Relaxed crystal structures

ScAs3Se6 (R-3m), relaxed in r2SCAN+rVV10:
{"group": "R-3m", "cell": {"a": 3.79, "c": 54.459}, "sites": [["Sc", "3a", 0, 0, 0], ["As", "3b", 0, 0, 0.5], ["As", "6c", 0, 0, 0.069], ["Se", "6c", 0, 0, 0.1952], ["Se", "6c", 0, 0, 0.3047], ["Se", "6c", 0, 0, 0.4283]]}

ScAs3Se6 (P-6), relaxed in r2SCAN+rVV10:
{"group": "P-6", "cell": {"a": 10.031, "c": 6.831}, "sites": [["Sc", "2g", 0, 0, 0.2484], ["Se", "3j", 0.1315, 0.8845, 0], ["As", "3j", 0.391, 0.1031, 0], ["Se", "3k", 0.2431, 0.1363, 0.5], ["As", "3k", 0.3255, 0.9463, 0.5], ["Se", "6l", 0.5188, 0.039, 0.2489]]}

ScAs3Se6 (P-1), relaxed in r2SCAN+rVV10:
{"group": "P-1", "cell": {"a": 12.503, "b": 11.131, "c": 4.056, "alpha": 89.54, "beta": 88.61, "gamma": 64.4}, "sites": [["Sc", "2i", 0.8967, 0.1787, 0.8052], ["Se", "2i", 0.9172, 0.4024, 0.805], ["Se", "2i", 0.0645, 0.0909, 0.292], ["Se", "2i", 0.7367, 0.2726, 0.3143], ["As", "2i", 0.0829, 0.3041, 0.1647], ["Se", "2i", 0.2574, 0.214, 0.7917], ["As", "2i", 0.3502, 0.3295, 0.1309], ["Se", "2i", 0.4644, 0.3942, 0.73], ["Se", "2i", 0.5075, 0.1136, 0.2416], ["As", "2i", 0.6196, 0.1745, 0.6314]]}

ScAsSe3 (Pnma), no spin, relaxed in r2SCAN+rVV10:
{"group": "Pnma", "cell": {"a": 9.918, "b": 3.782, "c": 13.431}, "sites": [["Sc", "4c", 0.1498, 0.25, 0.0346], ["Se", "4c", 0.0082, 0.75, 0.1217], ["Se", "4c", 0.3012, 0.25, 0.2055], ["Se", "4c", 0.3358, 0.75, 0.9697], ["As", "4c", 0.4384, 0.75, 0.1347]]}

ScAs3Se6 (P21/m), relaxed in r2SCAN+rVV10:
{"group": "P2_1/m", "cell": {"a": 9.989, "b": 3.77, "c": 13.251, "beta": 90.35}, "sites": [["Sc", "2e", 0.1497, 0.25, 0.035], ["Se", "2e", 0.0091, 0.75, 0.1235], ["Se", "2e", 0.3074, 0.25, 0.2072], ["Se", "2e", 0.3336, 0.75, 0.9671], ["As", "2e", 0.442, 0.75, 0.133], ["As", "2e", 0.345, 0.75, 0.5532], ["Se", "2e", 0.4822, 0.25, 0.628], ["Se", "2e", 0.1905, 0.75, 0.7015], ["Se", "2e", 0.1536, 0.25, 0.4626], ["As", "2e", 0.044, 0.25, 0.6229]]}

ScAs3Se6 (P21/m), relaxed in r2SCAN+rVV10:
{"group": "P2_1/m", "cell": {"a": 9.661, "b": 3.764, "c": 13.629, "beta": 88.71}, "sites": [["Sc", "2e", 0.144, 0.25, 0.043], ["Se", "2e", -0.0082, 0.75, 0.1227], ["Se", "2e", 0.3173, 0.25, 0.2051], ["Se", "2e", 0.3314, 0.75, 0.9687], ["As", "2e", 0.4537, 0.75, 0.1242], ["As", "2e", 0.1415, 0.25, 0.5397], ["Se", "2e", -0.0142, 0.75, 0.6192], ["Se", "2e", 0.3171, 0.25, 0.7076], ["Se", "2e", 0.326, 0.75, 0.4657], ["As", "2e", 0.4469, 0.75, 0.6205]]}

ScAs3Se6 (Cm), relaxed in r2SCAN+rVV10:
{"group": "Cm", "cell": {"a": 13.665, "b": 3.749, "c": 9.57, "beta": 84.44}, "sites": [["Sc", "2a", 0.043, 0, 0.144], ["Se", "2a", 0.111, 0.5, 0.9627], ["Se", "2a", 0.2008, 0, 0.2982], ["Se", "2a", 0.9662, 0.5, 0.3308], ["As", "2a", 0.1141, 0.5, 0.4466], ["As", "2a", 0.9467, 0.5, 0.8734], ["Se", "2a", 0.8699, 0, 0.0316], ["Se", "2a", 0.7698, 0.5, 0.71], ["Se", "2a", 0.0108, 0, 0.6551], ["As", "2a", 0.8506, 0, 0.569]]}

ScAs3Se6 (Pm), relaxed in r2SCAN+rVV10:
{"group": "Pm", "cell": {"a": 9.742, "b": 3.752, "c": 6.788, "beta": 88.7}, "sites": [["Sc", "1a", 0.148, 0, 0.095], ["Se", "1b", 0.9818, 0.5, 0.2467], ["Se", "1a", 0.3143, 0, 0.4111], ["Se", "1b", 0.3197, 0.5, 0.9363], ["As", "1b", 0.4549, 0.5, 0.24], ["As", "1b", 0.864, 0.5, 0.9306], ["Se", "1a", 0.0018, 0, 0.7616], ["Se", "1b", 0.6718, 0.5, 0.5812], ["Se", "1a", 0.6547, 0, 0.0708], ["As", "1a", 0.5453, 0, 0.7532]]}

ScAs3Se6 (C2/m), relaxed in r2SCAN+rVV10:
{"group": "C2/m", "cell": {"a": 13.67, "b": 3.743, "c": 19.249, "beta": 84.6}, "sites": [["Sc", "2a", 0, 0, 0], ["Sc", "2c", 0, 0, 0.5], ["Se", "4i", 0.1539, 0, 0.0766], ["Se", "4i", 0.9169, 0.5, 0.0874], ["As", "4i", 0.0621, 0.5, 0.1497], ["Se", "4i", 0.9643, 0, 0.2493], ["As", "4i", 0.8016, 0, 0.2099], ["Se", "4i", 0.7221, 0.5, 0.2803], ["As", "4i", 0.9044, 0.5, 0.3634], ["Se", "4i", 0.8273, 0, 0.4402], ["Se", "4i", 0.0666, 0.5, 0.4063]]}

ScAs3Se6 (P2/m), relaxed in r2SCAN+rVV10:
{"group": "P2/m", "cell": {"a": 13.645, "b": 3.75, "c": 9.581, "beta": 84.3}, "sites": [["Sc", "2m", 0.3072, 0, 0.1498], ["Se", "2n", 0.3765, 0.5, 0.9684], ["Se", "2m", 0.4636, 0, 0.3059], ["Se", "2n", 0.2274, 0.5, 0.3355], ["As", "2n", 0.3749, 0.5, 0.4522], ["As", "2n", 0.2116, 0.5, 0.8787], ["Se", "2m", 0.135, 0, 0.0361], ["Se", "2n", 0.0322, 0.5, 0.7215], ["Se", "2m", 0.2724, 0, 0.6599], ["As", "2m", 0.111, 0, 0.5779]]}

ScAs3Se6 (Pmn21), relaxed in r2SCAN+rVV10:
{"group": "Pmn2_1", "cell": {"a": 3.759, "b": 9.906, "c": 13.622}, "sites": [["Sc", "2a", 0, 0.915, 0.042], ["Se", "2a", 0, 0.2386, 0.6206], ["Se", "2a", 0, 0.0792, 0.199], ["Se", "2a", 0, 0.9142, 0.4623], ["As", "2a", 0, 0.7887, 0.6139], ["As", "2a", 0, 0.3779, 0.4651], ["Se", "2a", 0, 0.7544, 0.8818], ["Se", "2a", 0, 0.5356, 0.2913], ["Se", "2a", 0, 0.4147, 0.0266], ["As", "2a", 0, 0.3279, 0.8617]]}

ScAs3Se6 (C2/m), relaxed in r2SCAN+rVV10:
{"group": "C2/m", "cell": {"a": 6.601, "b": 11.269, "c": 12.989, "beta": 100.14}, "sites": [["Sc", "4g", 0, 0.3288, 0], ["Se", "4i", 0.3881, 0, 0.1256], ["Se", "8j", 0.8685, 0.167, 0.1237], ["As", "4i", 0.7339, 0, 0.2569], ["As", "8j", 0.2484, 0.1668, 0.2689], ["Se", "4i", 0.1355, 0, 0.3811], ["Se", "8j", 0.6201, 0.1675, 0.3751]]}

ScAs3Se6 (P-1), relaxed in r2SCAN+rVV10:
{"group": "P-1", "cell": {"a": 7.106, "b": 7.55, "c": 9.539, "alpha": 89.71, "beta": 84.47, "gamma": 74.23}, "sites": [["Sc", "2i", 0.0965, 0.8505, 0.1498], ["As", "2i", 0.0998, 0.3393, 0.1217], ["Se", "2i", 0.2424, 0.0649, 0.9679], ["Se", "2i", 0.2369, 0.5635, 0.9665], ["Se", "2i", 0.4278, 0.7696, 0.2894], ["Se", "2i", 0.4321, 0.2654, 0.2927], ["Se", "2i", 0.9508, 0.1366, 0.3345], ["Se", "2i", 0.9553, 0.6402, 0.3413], ["As", "2i", 0.2566, 0.066, 0.4381], ["As", "2i", 0.2699, 0.5567, 0.4323]]}

ScAs3Se6 (P-1), relaxed in r2SCAN+rVV10:
{"group": "P-1", "cell": {"a": 7.059, "b": 7.539, "c": 10.288, "alpha": 68.22, "beta": 90.43, "gamma": 105.09}, "sites": [["Sc", "2i", 0.0928, 0.8231, 0.1498], ["As", "2i", 0.1034, 0.3331, 0.122], ["Se", "2i", 0.2465, 0.2011, 0.9692], ["Se", "2i", 0.2345, 0.6998, 0.965], ["Se", "2i", 0.428, 0.8345, 0.2877], ["Se", "2i", 0.4348, 0.3371, 0.2937], ["Se", "2i", 0.9541, 0.9439, 0.3382], ["Se", "2i", 0.9521, 0.4458, 0.3371], ["As", "2i", 0.2716, 0.9787, 0.4304], ["As", "2i", 0.2578, 0.4662, 0.439]]}

ScAs3Se6 (R3), relaxed in r2SCAN+rVV10:
{"group": "R3", "cell": {"a": 9.814, "c": 10.544}, "sites": [["Sc", "3a", 0, 0, 0.192], ["Se", "9b", 0.2427, 0.1948, 0.0288], ["As", "9b", 0.1909, 0.9577, 0.909], ["Se", "9b", 0.3691, 0.9011, 0.008]]}

ScAs3Se6 (C2/c), relaxed in r2SCAN+rVV10:
{"group": "C2/c", "cell": {"a": 20.227, "b": 15.466, "c": 6.535, "beta": 95.4}, "sites": [["Sc", "8f", 0.1509, 0.062, 0.3526], ["As", "8f", 0.14, 0.4432, 0.934], ["As", "8f", 0.1532, 0.1697, 0.853], ["As", "8f", 0.1564, 0.2891, 0.3586], ["Se", "8f", 0.0756, 0.0682, 0.9825], ["Se", "8f", 0.0777, 0.1909, 0.4969], ["Se", "8f", 0.0767, 0.4447, 0.6014], ["Se", "8f", 0.0798, 0.3187, 0.0499], ["Se", "8f", 0.2282, 0.0622, 0.7146], ["Se", "8f", 0.2318, 0.1834, 0.2242]]}

ScAs3Se6 (C2/c), relaxed in r2SCAN:
{"group": "C2/c", "cell": {"a": 21.397, "b": 15.596, "c": 6.583, "beta": 96.19}, "sites": [["Sc", "8f", 0.1522, 0.0614, 0.3448], ["As", "8f", 0.1363, 0.4439, 0.9439], ["As", "8f", 0.1544, 0.1674, 0.8437], ["As", "8f", 0.1546, 0.2853, 0.3494], ["Se", "8f", 0.0809, 0.0685, 0.9709], ["Se", "8f", 0.0814, 0.1877, 0.4852], ["Se", "8f", 0.0762, 0.4471, 0.6128], ["Se", "8f", 0.0814, 0.3173, 0.0459], ["Se", "8f", 0.2252, 0.0624, 0.7107], ["Se", "8f", 0.2269, 0.1837, 0.2182]]}
